Computed properties of SbAsSe4 (Cm)

This crystal was built from AsSe2 (C2/m; itself a constructed crystal) by replacing 50% of the As by Sb in an ordered pattern.

How was it computed?
VASP relaxed the cell in r2SCAN+D3(BJ), with PBE PAW potentials (As, Se, Sb), a 450 eV cutoff, Gaussian smearing of 0.02 eV. That geometry also served for the hybrid HSE06+D3(BJ) (VASP). A copy was also relaxed with rev-vdW-DF2 (VASP).

Computing times, on virtual CPUs of a shared Intel Xeon server
Method | k-points | One run
r2SCAN+D3(BJ) (VASP) | 6×6×6 | not given
r2SCAN+D3(BJ) (GPAW) | 6×6×6 | 56 min on 8 CPUs
rev-vdW-DF2 (VASP) | 6×6×6 | not given
r2SCAN (VASP) | 6×6×6 | not given
TASK (VASP) | 6×6×6 | not given
B1WC (VASP) | 4×4×4 | not given
HSE06+D3(BJ) (VASP) | 4×4×4 | not given
One run is the wall time to compute the 12-atom cell from scratch, at fixed geometry with those k-points, plus any analysis of its bands, orbitals and charges, which differs between methods.

Spin-orbit coupling is left out of the properties listed below, though the crystal holds Sb.

Where are the atoms?
The crystal is monoclinic (Cm). Its primitive cell in extended XYZ format, in Å:
12
Lattice="0 -3.9529 0 -7.9811 1.9764 -0.1491 -1.0365 1.9764 -10.0004" pbc="T T T"
As -1.897 -1.976 -5.644
As -6.575 0 -9.535
Sb -6.879 1.976 -4.345
Sb -2.492 0 -0.776
Se -4.388 -1.976 -1.637
Se -4.949 1.976 -8.614
Se -0.866 -1.976 -3.477
Se -8.153 1.976 -6.606
Se -5.387 0 -5.734
Se -3.39 0 -4.48
Se -2.077 0 -9.291
Se -7.053 0 -0.757

What is known of its stability?
At 0 K, the machine-learned potential PET-MAD-S 1.6+D3(BJ) finds it unstable, with imaginary vibration at the zone centre (down to 76i cm⁻¹). Its r2SCAN+D3(BJ) energy of mixing from AsSe2 and SbSe2 in the C2/m structure is +9 meV/atom.

What does the calculation predict?
Method | Band gap (eV) | Formation energy (eV/atom) | Volume per atom (Å³) | Harmonic-mean electron mass (m_e)
r2SCAN+D3(BJ) | 0.80 | −0.150 | 26.24 | 0.304
HSE06+D3(BJ) | 1.15 | n/a | n/a | n/a
rev-vdW-DF2 | 0.43 | −0.139 | 25.95 | 0.258

In r2SCAN+D3(BJ) the gap is indirect; the valence edge is mainly Se p.